Relaxed crystal structures

Tl2SnF6 (Fm-3m), relaxed in r2SCAN+U:
{"group": "Fm-3m", "cell": {"a": 8.68}, "sites": [["Tl", "8c", 0.25, 0.25, 0.25], ["Sn", "4a", 0, 0, 0], ["F", "24e", 0.2274, 0, 0]]}

NaTl2MoF6 (Fm-3m), relaxed in r2SCANh:
{"group": "Fm-3m", "cell": {"a": 8.594}, "sites": [["Na", "4a", 0, 0, 0], ["Tl", "8c", 0.25, 0.25, 0.25], ["Mo", "4b", 0.5, 0.5, 0.5], ["F", "24e", 0.2614, 0, 0]]}

TlNbF6 (R-3), no spin, relaxed in r2SCAN+U:
{"group": "R-3", "cell": {"a": 5.554, "c": 17.309}, "sites": [["Nb", "3a", 0, 0, 0], ["Tl", "3b", 0, 0, 0.5], ["F", "18f", 0.2961, 0.2576, 0.0642]]}

Tl2GeMoF6 (Fm-3m), relaxed in r2SCAN+U:
{"group": "Fm-3m", "cell": {"a": 9.123}, "sites": [["Ge", "4a", 0, 0, 0], ["Tl", "8c", 0.25, 0.25, 0.25], ["Mo", "4b", 0.5, 0.5, 0.5], ["F", "24e", 0.1982, 0, 0]]}
